Relaxed structures: CaSnO3/AgNbO3 on LaAl0.5Sc0.5O3(001)

Each layer is strained to the substrate's lattice, and an alloy is one ordered cell. In a superlattice, the layers' middles were held while the interfaces relaxed.

Bulk CaSnO3, strained in its (001) plane, started from a⁻a⁻c⁺ tilts (CaSnO3), relaxed in r2SCAN:
{"group": "Pnma", "cell": {"a": 5.548, "b": 7.948, "c": 5.548}, "sites": [["Ca", "4c", 0.0486, 0.75, 0.4884], ["O", "4c", 0.0359, 0.25, 0.1014], ["O", "8d", 0.1997, 0.0539, 0.6981], ["Sn", "4a", 0, 0, 0]]}

Bulk CaSnO3, strained in its (001) plane, started from a⁻a⁻c⁻ tilts (CaSnO3), relaxed in r2SCAN:
{"group": "C2/c", "cell": {"a": 9.719, "b": 5.548, "c": 5.548, "beta": 124.26}, "sites": [["Ca", "4e", 0, 0.255, 0.75], ["O", "4e", 0, 0.3318, 0.25], ["O", "8f", 0.2105, 0.0566, 0.1541], ["Sn", "4d", 0.25, 0.25, 0.5]]}

A superlattice of the two layers (11 Ag, 13 Ca, 11 Nb, 72 O and 13 Sn atoms), relaxed in r2SCAN:
120
Lattice="5.548 0 0 0 5.548 0 0 0 47.4838" pbc="T T T"
Sn 2.774 2.775 0.002
Nb 5.519 5.545 0.037
O 3.876 1.02 0.206
O 4.513 3.838 0.209
O 0.352 0.083 1.957
Ag 5.516 2.636 1.968
O 2.408 2.87 2.002
Ag 2.791 5.419 1.978
O 3.97 1.195 3.702
O 4.387 3.966 3.713
Nb 2.744 2.616 3.917
Nb 0.037 5.393 3.959
O 1.174 1.596 4.19
O 1.617 4.386 4.18
Ag 2.802 0.011 5.924
O 3.077 2.728 5.906
Ag 5.509 2.772 5.92
O 5.239 5.499 5.906
O 1.183 1.587 7.66
O 1.591 4.361 7.66
Nb 0 0 7.873
Nb 2.774 2.774 7.873
O 3.957 1.187 8.086
O 4.365 3.961 8.086
O 0.299 0.054 9.842
Ag 0 2.728 9.842
O 2.475 2.828 9.842
Ag 2.774 5.502 9.842
O 3.957 1.187 11.597
O 4.365 3.961 11.597
Nb 0 0 11.81
Nb 2.774 2.774 11.81
O 1.183 1.587 12.023
O 1.591 4.361 12.023
Ag 2.774 0.046 13.778
O 3.073 2.72 13.778
Ag 0 2.82 13.778
O 5.249 5.494 13.778
O 1.181 1.588 15.504
O 1.613 4.391 15.546
Nb 2.621 2.799 15.714
Nb 5.393 5.523 15.774
O 3.956 1.186 15.963
O 4.378 3.934 15.966
Ag 2.697 0.025 17.69
O 0.309 0.084 17.714
Ag 0.014 2.706 17.697
O 2.444 2.787 17.716
O 4.414 3.918 19.358
O 3.901 1.106 19.493
Nb 5.512 0.133 19.696
Nb 2.825 2.94 19.668
O 1.224 1.524 19.989
O 1.665 4.399 19.97
O 3.195 2.688 21.574
O 5.1 5.386 21.591
Ca 2.741 0.314 21.674
Ag 0.03 2.927 21.713
O 1.178 1.631 23.203
O 1.796 4.532 23.299
Sn 2.792 2.803 23.64
Sn 0.047 5.522 23.634
O 3.92 1.131 23.964
O 4.438 3.931 24.131
O 0.568 0.21 25.627
Ca 5.497 2.505 25.63
O 2.226 2.963 25.625
Ca 2.856 5.3 25.58
O 3.887 1.116 27.163
O 4.467 3.877 27.199
Sn 0.008 0.002 27.611
Sn 2.784 2.779 27.612
O 1.111 1.665 28.042
O 1.68 4.439 28.044
Ca 2.711 0.27 29.599
O 3.341 2.573 29.601
Ca 0.068 3.046 29.592
O 4.988 5.354 29.599
O 1.099 1.666 31.159
O 1.675 4.44 31.159
Sn 0 0 31.587
Sn 2.774 2.774 31.587
O 3.873 1.108 32.015
O 4.449 3.882 32.015
O 0.562 0.199 33.574
Ca 5.484 2.505 33.574
O 2.212 2.973 33.574
Ca 2.838 5.279 33.574
O 3.873 1.108 35.133
O 4.449 3.882 35.133
Sn 0 0 35.561
Sn 2.774 2.774 35.561
O 1.099 1.666 35.989
O 1.675 4.44 35.989
Ca 2.71 0.269 37.548
O 3.336 2.575 37.548
Ca 0.064 3.043 37.548
O 4.986 5.349 37.548
O 1.097 1.666 39.11
O 1.675 4.441 39.111
Sn 5.546 0 39.535
Sn 2.773 2.773 39.535
O 3.872 1.108 39.969
O 4.446 3.883 39.971
O 0.559 0.195 41.524
Ca 5.48 2.502 41.531
O 2.21 2.969 41.524
Ca 2.836 5.275 41.526
O 3.865 1.095 43.098
O 4.448 3.872 43.107
Sn 2.762 2.764 43.51
Sn 0.002 5.541 43.509
O 1.084 1.667 43.937
O 1.675 4.439 43.939
Ca 2.722 0.238 45.522
O 3.302 2.582 45.494
Ca 0.047 3.023 45.523
O 5.045 5.384 45.521
O 1.565 4.358 47.038
O 1.147 1.524 47.052
